Relaxed surfaces of NaRbSc2O4 (P63/mmc)

Miller indices refer to the conventional cell with roughly a = 3.2 Å, c = 23.6 Å. A slab's termination, or an adsorbate's site, needn't be the most stable one. Unless it was free, the lattice is the bulk crystal's, which may come from another functional.

A (0001) slab (4 Na, 16 O, 4 Rb and 8 Sc atoms), relaxed in r2SCAN:
32
Lattice="3.2035 0 0 0 5.5487 0 0 0 39.4968" pbc="T T F"
Rb 1.602 1.016 8.244
O 0 0.034 10.059
O 1.602 2.736 10.132
Sc 1.602 4.594 11.117
Sc 0 1.855 11.226
O 0 3.713 12.247
O 1.602 0.901 12.278
Na 0 5.532 13.843
Na 1.602 2.78 13.864
O 0 1.846 15.444
O 1.602 4.615 15.447
Sc 1.602 0.919 16.531
Sc 0 3.693 16.538
O 1.602 2.767 17.623
O 0 5.544 17.621
Rb 0 1.844 19.748
Rb 1.602 4.618 19.749
O 1.602 2.77 21.876
O 0 5.541 21.874
Sc 1.602 0.919 22.959
Sc 0 3.693 22.966
O 0 1.841 24.05
O 1.602 4.621 24.053
Na 0 0.005 25.633
Na 1.602 2.757 25.654
O 1.602 0.939 27.25
O 0 3.675 27.219
Sc 1.602 4.63 28.271
Sc 0 1.82 28.379
O 1.602 2.809 29.438
O 0 5.51 29.365
Rb 0 3.79 31.253

A (0001) slab (8 Na, 32 O, 8 Rb and 16 Sc atoms), relaxed in r2SCAN with the first 34 atoms held:
64
Lattice="3.2035 0 0 0 5.5487 0 0 0 63.0937" pbc="T T F"
Rb 0 1.85 19.748
Rb 1.602 4.624 19.748
O 0 0 21.878
O 1.602 2.774 21.878
Sc 1.602 0.925 22.959
Sc 0 3.699 22.959
O 0 1.85 24.042
O 1.602 4.624 24.042
Na 0 0 25.648
Na 1.602 2.774 25.648
O 1.602 0.925 27.254
O 0 3.699 27.254
Sc 0 1.85 28.336
Sc 1.602 4.624 28.336
O 0 0 29.418
O 1.602 2.774 29.418
Rb 1.602 0.925 31.547
Rb 0 3.699 31.547
O 0 0 33.676
O 1.602 2.774 33.676
Sc 0 1.85 34.758
Sc 1.602 4.624 34.758
O 1.602 0.925 35.84
O 0 3.699 35.84
Na 0 0 37.446
Na 1.602 2.774 37.446
O 0 1.85 39.052
O 1.602 4.624 39.052
Sc 1.602 0.925 40.134
Sc 0 3.699 40.134
O 0 0 41.216
O 1.602 2.774 41.216
Rb 0 1.85 43.345
Rb 1.602 4.624 43.345
Rb 1.602 1.016 8.244
O 0 0.034 10.059
O 1.602 2.736 10.132
Sc 1.602 4.594 11.117
Sc 0 1.855 11.226
O 0 3.713 12.247
O 1.602 0.901 12.278
Na 0 5.532 13.843
Na 1.602 2.78 13.864
O 0 1.846 15.444
O 1.602 4.615 15.447
Sc 1.602 0.919 16.531
Sc 0 3.693 16.538
O 1.602 2.767 17.623
O 0 5.544 17.621
O 1.602 2.77 45.473
O 0 5.541 45.47
Sc 1.602 0.919 46.556
Sc 0 3.693 46.563
O 0 1.841 47.647
O 1.602 4.621 47.65
Na 0 0.005 49.23
Na 1.602 2.757 49.251
O 1.602 0.939 50.847
O 0 3.675 50.816
Sc 1.602 4.63 51.868
Sc 0 1.82 51.976
O 1.602 2.809 53.035
O 0 5.51 52.962
Rb 0 3.79 54.85
